Relaxed structures: amorphous As16Ge13Se71

A learned potential made each cell by melting and quenching, and DFT then relaxed it at 0 K.

A cell of the glass, with its volume free (As16Ge13Se71), relaxed in r2SCAN+rVV10:
100
Lattice="14.4677 0 0 0 14.4677 0 0 0 14.4677" pbc="T T T"
Se 9.873 7.974 0.173
Se 2.251 10.908 0.281
Se 9.049 11.145 0.266
Se 14.447 1.785 0.511
Ge 1.819 6.307 0.907
Se 3.12 4.304 1.038
As 12.03 8.619 1.117
Se 10.95 4.631 1.299
Ge 8.708 3.77 1.402
Se 7.204 5.6 1.521
As 0.727 9.551 1.529
Se 5.758 0.116 1.582
As 8.16 0.567 1.739
Ge 1.047 3.427 1.845
Se 14.263 5.46 1.843
Se 2.581 8.131 2.229
Se 11.375 10.513 2.526
Se 12.205 13.8 3.153
Se 12.06 1.675 3.276
Se 8.429 2.419 3.344
Se 5.792 10.763 3.308
Se 0.696 10.917 3.508
Ge 5.592 13.139 3.495
As 6.366 4.817 3.642
Se 1.529 2.47 3.979
Se 4.951 6.758 4.018
Se 8.98 12.469 3.959
Ge 13.025 10.104 4.176
Se 8.79 8.514 4.415
Se 3.408 13.534 4.351
As 3.388 4.936 4.584
Se 13.14 7.747 4.587
Ge 7.721 10.598 4.729
Ge 13.801 2.127 4.824
Se 7.351 13.885 4.94
Se 8.167 5.225 5.278
Ge 12.235 13.467 5.521
Se 13.075 4.148 5.824
Se 3.671 9.718 5.91
Se 1.855 6.225 6.003
As 7.378 7.376 6.007
Se 12.207 11.167 6.131
Se 4.67 3.718 6.233
Ge 3.304 12.047 6.234
Se 14.112 0.284 6.286
Se 11.689 7.663 6.395
As 1.365 9.441 6.675
Se 10.255 14.172 6.686
As 11.194 3.069 6.932
Se 1.061 11.856 6.904
Se 7.186 10.913 7.05
As 4.582 0.717 7.318
Se 1.534 4.799 7.82
Se 10.33 5.153 7.809
Se 9.175 9.96 7.846
Se 6.797 1.368 8.019
Se 4.457 12.919 8.131
Se 8.506 7.753 8.243
Ge 3.88 4.736 8.251
Se 13.218 7.443 8.251
Se 5.038 6.779 8.384
Ge 11.173 0.171 8.833
Se 8.496 4.13 8.83
Se 1.696 8.717 8.944
Se 12.209 2.308 8.98
Se 3.243 1.473 9.258
Se 3.643 10.018 9.31
Se 12.618 12.809 9.294
As 7.416 13.896 9.316
Se 12.239 8.742 9.929
Se 4.388 3.33 10.084
Se 9.372 0.397 10.369
Se 4.812 6.973 10.726
Se 10.827 7.169 10.988
Se 7.078 10.654 11.025
Se 9.233 4.106 11.118
Se 13.682 5.382 11.054
Se 6.062 14.427 11.265
Se 0.232 1.487 11.395
As 7.06 7.028 11.572
Se 3.201 10.357 11.591
Se 0.383 12.23 11.728
As 12.542 12.864 11.703
Se 12.649 0.794 12.242
Se 1.189 4.939 12.236
Se 7.31 4.713 12.284
Ge 5.361 9.938 12.536
Ge 6.908 12.577 12.463
As 12.345 6.377 12.78
Se 1.786 7.054 13.123
As 10.153 9.807 13.082
As 1.708 1.743 13.325
Se 11.502 4.224 13.515
Se 9 13.139 13.49
Se 6.03 7.88 13.594
Se 12.565 9.933 13.647
Se 2.722 14.082 13.725
Se 5.481 11.712 14.138
As 0.783 12.712 14.063
Se 8.302 2.044 14.279

A cell of the glass, with its volume free (As16Ge13Se71), relaxed in r2SCAN+rVV10:
100
Lattice="14.3852 0 0 0 14.3852 0 0 0 14.3852" pbc="T T T"
Se 6.199 6.393 0.003
Se 0.028 8.587 0.214
Se 11.816 5.779 0.44
Se 9.944 11.733 0.424
As 10.843 7.998 0.594
Se 3.19 11.325 0.842
Se 12.685 13.873 0.97
Ge 0.235 3.066 1.112
Se 6.909 10.28 1.221
Se 1.267 5.191 1.43
Ge 13.809 6.654 1.407
Se 8.818 3.871 1.601
Ge 6.719 2.779 1.705
As 3.911 9.308 1.978
Ge 11.364 12.345 2.215
Se 5.644 6.256 2.275
Se 9.405 7.635 2.489
Se 3.409 0.583 2.683
Se 6.868 0.614 2.694
Se 4.967 4.035 2.721
As 1.018 0.079 2.868
Se 14.301 2.201 3.27
Se 5.702 10.306 3.277
Se 12.038 10.329 3.404
Se 9.751 9.746 3.532
Se 13.095 7.293 3.616
Se 2.119 9.12 3.567
Se 10.394 1.232 3.739
Se 1.512 11.301 4.138
Se 12.529 5.093 4.217
Se 10.843 13.372 4.292
Se 8.197 1.49 4.447
Ge 3.271 0.948 5.005
Se 1.102 14.331 5.322
Se 3.079 3.233 5.54
Se 1.621 6.002 5.67
Se 5.166 0.063 6.132
Se 4.901 6.663 6.091
Ge 13.85 5.225 6.217
Se 4.565 10.384 6.201
As 2.685 11.903 6.219
Se 9.829 5.245 6.492
Se 1.267 8.19 6.725
As 6.963 7.425 7.041
As 13.367 11.449 7.011
Se 7.653 5.039 7.103
Ge 3.603 8.412 7.063
Se 13.905 3.112 7.291
Se 8.64 1.816 7.595
Ge 1.889 2.989 7.579
Se 12.869 6.902 7.599
As 10.625 9.321 7.567
Se 13.106 13.804 7.569
Se 9.192 13.934 7.725
Se 8.683 10.703 7.803
Se 1.205 10.904 7.915
Ge 4.408 0.486 8.379
Se 2.067 0.82 8.595
As 10.842 5.719 8.815
Se 2.832 4.693 8.914
Se 12.244 10.49 8.931
Se 4.824 12.642 9.09
As 11.267 13.796 9.139
Se 6.278 8.287 9.234
Se 5.603 2.299 9.33
Se 9.753 7.811 9.265
Se 3.936 8.199 9.39
Se 11.678 1.731 9.682
Ge 9.385 2.325 9.783
As 0.005 6.004 9.96
Se 8.675 11.741 9.993
Se 8.966 4.593 10.235
As 3.804 3.313 10.642
Se 0.181 8.347 10.671
Se 12.237 5.215 10.756
Se 5.242 5.147 11.266
Se 1.795 11.531 11.285
Ge 4.029 12.369 11.319
Se 8.27 0.947 11.397
Se 9.676 10.443 11.576
Se 13.919 14.336 11.705
Se 5.546 10.743 12.103
Se 0.768 5.246 12.276
As 0.188 2.148 12.42
Se 8.125 8.888 12.607
Ge 1.093 7.532 12.704
Se 4.074 14.302 12.719
Se 13.131 11.208 12.839
Se 9.677 7.215 12.998
Se 3.419 7.936 12.992
As 0.649 12.679 13.089
Se 9.62 1.503 13.216
As 4.118 5.661 13.365
As 11.535 12.982 13.413
As 8.446 3.63 13.578
Se 6.208 2.727 13.781
Se 12.814 2.812 13.987
Se 5.96 13.853 14.058
Se 1.776 1.753 14.243
Ge 5.365 11.549 14.335

A cell of the glass, with its volume free (As16Ge13Se71), relaxed in r2SCAN+rVV10:
100
Lattice="14.5256 0 0 0 14.5256 0 0 0 14.5256" pbc="T T T"
Se 2.871 0.925 0.192
As 8.864 11.323 0.228
Ge 9.964 4.45 0.328
Se 11.248 6.46 0.32
Se 9.362 0.186 0.483
Se 5.19 12.547 0.483
Se 7.684 5.117 0.558
Se 11.221 11.605 0.878
Se 13.904 0.226 1.042
Ge 3.525 11.044 1.277
Se 1.388 12.077 1.344
Se 0.01 6.788 1.917
As 8.451 1.81 2.034
As 3.464 7.911 1.97
As 1.555 14.397 2.007
Se 10.442 3.2 2.293
Se 1.609 3.409 2.359
Se 8.168 10.74 2.483
Se 5.313 0.78 2.72
Se 5.258 3.12 2.677
Se 11.764 8.632 2.935
Ge 10.498 10.631 2.914
As 12.575 0.007 3.039
Se 1.349 8.341 3.058
Se 4.417 9.803 3.13
Se 14.424 4.808 3.175
Se 8.841 0.464 3.982
Ge 3.327 3.525 4.015
Se 12.851 2.057 4.326
Se 7.904 7.667 4.322
Se 14.255 13.442 4.439
Se 3.785 5.742 4.694
As 6.533 0.555 4.798
Se 11.052 5.682 4.85
Se 5.976 12.683 4.868
Se 11.099 11.618 4.989
Se 3.651 12.923 5.13
As 11.403 8.052 5.236
Se 3.084 1.744 5.608
Se 7.548 3.994 5.609
Ge 8.86 5.971 5.712
Se 13.727 7.827 5.938
Se 6.811 8.975 5.947
As 13.904 0.699 6.021
Se 9.014 12.034 5.963
Se 0.621 4.506 6.81
Ge 2.689 5.718 6.79
Se 0.238 10.753 6.895
Se 12.044 14.016 7.031
Se 8.502 10.064 7.138
Se 2.441 8.003 7.169
Se 11.005 3.211 7.338
Ge 2.215 2.899 7.508
Ge 8.626 3 7.465
Ge 3.414 12.58 7.475
Se 8.523 0.666 7.738
Se 1.034 12.776 7.856
Se 9.217 6.708 7.964
Se 4.649 10.64 8.047
Se 13.204 7.582 8.219
Se 3.922 4.377 8.311
As 10.892 1.053 8.449
Se 7.174 5.983 8.822
Ge 13.583 9.874 8.808
Se 4.435 14.046 9.075
Se 1.538 1.424 9.216
Se 11.452 10.828 9.183
As 13.638 1.848 9.439
Se 7.67 3.776 9.502
Se 2.684 8.191 9.525
Ge 5.017 11.945 10.027
Se 13.358 4.069 10.295
As 2.067 5.946 10.558
As 12.293 12.608 10.648
Se 0.369 10.177 10.791
Se 6.738 8.537 11.046
Se 9.224 0.088 11.219
Se 4.303 6.577 11.342
Se 6.972 12.129 11.306
Se 9.607 6.736 11.515
Se 13.767 0.82 11.629
As 9.03 9.085 11.687
Se 3.747 10.788 11.678
Ge 14.401 3.048 12.176
Se 2.216 3.487 12.211
Se 10.427 12.822 12.175
Se 13.335 11.199 12.267
Se 0.733 6.884 12.382
Se 11.708 6.661 12.544
As 5.952 10.276 12.575
Se 10.351 3.33 12.79
As 6.966 4.574 12.857
Ge 8.861 1.503 13.111
Se 6.578 2.155 13.061
Se 4.79 5.454 13.413
Se 3.699 13.639 13.528
As 1.449 5.126 13.908
Se 8.706 9.016 14.088
Se 13.89 3.886 14.285
Se 3.109 9.141 14.422

A cell of the glass, with its volume free (As16Ge13Se71), relaxed in r2SCAN+rVV10:
100
Lattice="14.3109 0 0 0 14.3109 0 0 0 14.3109" pbc="T T T"
Se 3.189 1.488 0.096
Se 5.976 9.364 0.578
Se 14.116 1.932 1.03
Se 8.822 7.568 1.12
Se 5.2 1.058 1.209
Se 4.971 5.921 1.254
Se 10.82 6.215 1.378
Ge 11.643 10.726 1.492
Se 9.779 12.203 1.618
Se 10.659 2.353 1.662
Se 13.542 12.119 1.914
As 1.997 2.37 2.026
As 6.234 11.36 1.959
Se 0.625 10.212 2.136
Se 3.855 11.755 2.11
Se 13.897 6.232 2.344
Se 8.722 1.148 2.468
As 1.934 5.638 2.641
Ge 4.203 13.959 2.847
As 6.237 4.69 2.969
As 9.669 5.015 3.124
Se 2.845 7.882 3.121
Se 11.266 9.197 3.248
Se 8.22 7.12 3.378
Se 2.028 0.405 3.475
Se 4.705 2.959 3.858
Se 12.092 0.693 4.017
Se 6.624 10.182 4.061
Se 13.027 6.516 4.488
Se 5.972 14.035 4.477
Ge 9.792 0.937 4.567
Se 11.422 4.827 4.815
Se 5.526 6.085 4.779
Se 11.144 10.953 4.782
Se 1.678 4.843 4.858
Se 1.497 8.625 4.878
Se 13.435 11.422 5.082
Ge 5.542 11.86 5.365
As 3.97 4.38 5.618
As 13.46 1.759 5.728
Se 3.188 11.732 5.744
Se 8.982 2.801 5.788
Se 9.354 13.682 6.291
Se 10.497 7.822 6.364
Se 0.461 14.261 6.666
Se 2.165 7.738 6.953
As 8.855 6.258 7.177
Se 13.878 10.87 7.321
Se 3.803 0.908 7.534
As 9.692 1.387 7.642
Se 6.237 11.714 7.638
Se 12.08 1.873 7.735
Se 4.195 8.621 7.717
As 12.949 13.078 7.707
As 9.553 9.483 7.834
Se 1.207 3.472 7.864
Ge 3.94 10.985 7.875
As 6.152 1.044 7.983
Se 13.463 6.321 8.029
Se 6.322 3.458 8.147
Se 7.639 8.065 8.224
Ge 2.965 2.488 9.125
Se 9.958 5.221 9.085
Ge 11.656 6.818 9.499
As 14.18 4.559 9.551
Se 2.732 12.079 9.636
Se 10.984 9.061 9.744
Se 4.724 4.001 9.762
Se 9.509 13.029 9.878
Se 13.473 13.171 10.081
Se 5.829 0.235 10.242
Se 0.441 9.122 10.189
Se 11.202 2.097 10.68
Se 1.763 5.536 10.737
Se 8.85 2.391 10.89
Ge 11.437 14.005 10.886
Ge 8.022 0.149 11.078
Se 2.365 1.256 11.098
Ge 2.222 10.336 11.183
Se 7.25 10.397 11.407
Ge 0.35 7.218 11.596
Se 4.181 9.031 11.624
Se 0.168 1.839 11.677
Se 12.429 6.362 11.74
Se 6.525 6.719 12.215
Se 8.666 5.739 12.353
Se 9.178 10.255 12.669
As 5.359 10.68 12.945
Se 1.366 11.543 13.034
Se 11.567 13.594 13.2
Se 6.4 3.214 13.269
As 4.998 5.109 13.275
Se 7.59 13.775 13.314
Se 0.085 3.353 13.496
Ge 9.53 12.448 13.598
Se 9.887 2.677 13.795
Se 1.23 7.597 13.753
Se 12.197 9.517 13.814
Ge 0.265 9.732 14.161
As 8.257 4.394 14.302

A cell of the glass, with its volume free (As16Ge13Se71), relaxed in r2SCAN+rVV10:
100
Lattice="14.4986 0 0 0 14.4986 0 0 0 14.4986" pbc="T T T"
Se 14.398 4.891 0.047
Se 9.285 14.327 0.041
Se 0.775 10.561 0.43
Ge 3.099 11.044 0.357
Se 6.583 12.173 0.392
Ge 13.043 3.258 1.073
Se 10.066 11.226 1.285
Se 2.282 7.161 1.39
As 10.998 13.404 1.495
As 9.739 4.613 1.628
Se 12.733 8.31 1.637
As 1.523 4.924 1.843
Ge 6.798 6.929 1.776
Se 8.286 2.755 1.855
Ge 0.576 8.702 1.899
Se 4.381 0.479 2.02
Se 14.37 1.432 1.967
Se 6.564 9.245 2.151
Se 3.858 11.362 2.571
Se 9.026 6.587 2.704
As 2.651 13.462 2.704
Se 11.784 4.342 2.835
Se 5.291 5.46 2.827
As 9.52 1.608 3.635
Se 0.142 5.168 3.832
Ge 12.76 9.278 3.808
Se 7.84 14.372 3.822
Se 12.251 11.634 3.905
Se 14.062 1.338 4.303
Se 0.573 9.01 4.276
Se 8.554 11.005 4.472
Se 6.007 1.057 4.669
Se 3.283 3.114 4.787
Ge 0.962 3.195 4.918
Ge 5.465 6.229 5.11
Se 3.055 13.728 5.059
Se 11.176 8.214 5.189
Se 7.295 7.731 5.254
Se 8.93 3.005 5.497
As 1.135 12.351 5.548
Se 6.796 11.553 5.945
Se 3.391 6.743 6.112
Ge 10.163 10.196 6.054
Se 11.95 11.783 6.243
Se 5.959 4.349 6.432
As 12.545 3.573 6.534
As 3.607 4.442 6.933
Ge 6.903 9.394 6.933
Se 6.105 0.763 7.003
Se 2.366 10.967 7.092
Se 0.219 14.024 7.1
As 8.48 1.335 7.244
Se 0.362 3.537 7.181
Se 12.398 5.698 7.613
Se 10.062 5.634 7.865
Se 9.066 9.471 8.026
Se 11.682 2.027 8.225
Se 13.553 8.915 8.285
Se 5.266 9.003 8.605
Ge 0.655 10.635 8.675
Se 2.807 1.118 8.756
Se 14.064 12.758 8.973
Se 7.993 2.805 9.092
Ge 10.213 3.634 9.166
Se 5.137 11.246 9.33
Se 10.55 11.991 9.519
As 8.312 12.948 9.461
Se 4.896 5.058 9.704
Se 1.361 6.024 9.845
Se 0.779 1.556 9.916
Ge 0.129 7.992 10.221
Se 4.495 1.129 10.385
Se 1.543 9.878 10.725
As 3.562 6.728 10.813
Se 6.879 11.582 10.852
As 11.283 13.825 10.935
Se 11.348 4.616 11.031
As 3.812 3.39 11.272
Se 8.944 14.382 11.3
Se 0.57 14.273 11.417
Se 9.384 7.645 11.506
Se 11.326 8.94 11.831
Se 12.686 2.95 11.977
Se 13.185 7.505 12.082
Se 11.825 12.141 12.63
Se 3.51 5.674 12.907
Se 5.41 3.342 13.084
Se 6.122 1.032 13.213
Se 3.21 12.829 13.26
Se 0.561 0.927 13.538
Se 2.53 2.182 13.658
Se 4.213 9.294 13.732
Se 10.115 5.099 13.827
Se 6.814 6.532 13.935
As 9.124 7.337 13.893
As 8.771 12.084 13.858
Se 11.586 2.24 13.96
Ge 4.039 0.364 14.17
As 6.485 9.839 14.306
Se 12.854 13.222 14.415

A cell of the glass, with its volume free (As16Ge13Se71), relaxed in r2SCAN+rVV10:
100
Lattice="14.4158 0 0 0 14.4158 0 0 0 14.4158" pbc="T T T"
Se 1.988 11.658 0.236
Se 11.665 2.599 0.335
Se 12.158 10.101 0.324
Se 8.436 0.617 0.415
As 6.674 3.696 0.392
Se 0.572 0.623 0.563
Ge 3.565 5.219 0.584
Se 3.948 0.521 0.762
Se 8.952 4.35 0.86
Se 2.173 7.143 0.867
Se 12.727 6.251 0.972
Se 5.808 5.847 1.076
Se 8.826 8.336 1.136
Se 3.926 8.545 1.707
Se 11.233 13.399 1.761
Ge 10.886 9.093 2.063
Se 7.418 11.837 2.097
Se 2.931 3.572 2.221
Ge 2.526 10.447 2.206
Ge 8.938 13.672 2.271
Se 5.736 0.525 2.385
Se 0.602 3.932 2.486
Se 5.979 2.843 2.582
As 14.347 1.614 2.652
Se 12.098 7.297 3.03
Se 0.536 9.552 3.141
Se 7.703 8.239 3.195
Se 3.957 11.871 3.455
Se 1.836 0.549 3.696
Se 10.856 2.567 3.782
Ge 8.239 10.466 3.829
Se 10.617 10.715 3.788
As 2.979 6.941 4.398
Se 8.423 14.158 4.537
Se 8.923 2.046 4.91
Se 1.546 8.818 5.126
As 12.807 2.389 5.246
Se 4.16 3.838 5.281
Se 7.816 5.338 5.275
Se 12.81 14.405 5.384
Se 4.979 7.683 5.539
Se 10.084 5.521 5.661
Ge 0.746 14.398 5.727
Se 13.603 5.875 5.85
As 3.491 11.589 5.838
Se 2.283 5.132 5.902
Se 10.429 7.88 5.907
Se 7.265 10.534 5.995
Se 4.693 13.686 6.191
Se 1.189 12.184 6.422
Se 10.986 11.633 6.834
As 12.549 7.755 7.023
Se 1.436 1.812 7.111
Se 5.202 3.29 7.318
Se 11.863 2.902 7.38
Ge 7.014 4.84 7.477
Ge 8.704 11.722 7.502
As 4.343 7.334 7.839
As 13.541 4.619 7.915
Se 7.932 13.929 8.013
As 5.691 13.033 8.291
Se 11.836 13.189 8.388
Se 4.524 9.68 8.478
Se 8.759 3.771 8.682
Se 6.528 6.829 8.716
Se 12.104 6.297 8.908
Se 1.03 8.729 8.994
Se 4.638 0.539 9.328
As 1.063 1.084 9.376
Se 8.379 10.363 9.431
Se 11.635 9.425 9.79
Se 13.109 1.564 9.896
Se 2.261 3.088 10.023
As 2.823 9.911 10.116
Ge 11.907 11.739 10.293
As 7.384 3.196 10.581
Ge 13.839 9.321 10.645
As 8.121 12.055 11.115
Se 14.039 11.581 11.38
Se 5.111 0.382 11.596
Se 3.384 8.016 11.573
Se 9.21 2.12 11.788
Se 13.563 0.432 11.938
Se 7.483 5.222 11.917
Se 5.653 8.146 11.871
Se 10.374 12.522 11.932
Se 11.33 5.271 12.129
Se 3.465 13.126 12.123
As 2.261 2.721 12.417
Se 14.303 7.771 12.373
Se 10.454 7.425 12.475
Se 3.886 4.468 12.734
Ge 9.375 4.214 12.941
Se 0.325 4.061 12.998
Se 8.166 10.483 12.964
Se 5.99 9.874 13.519
Ge 13.679 2.078 13.651
Ge 12.402 7.97 13.767
As 10.78 0.352 14.223
As 4.196 12.667 14.361
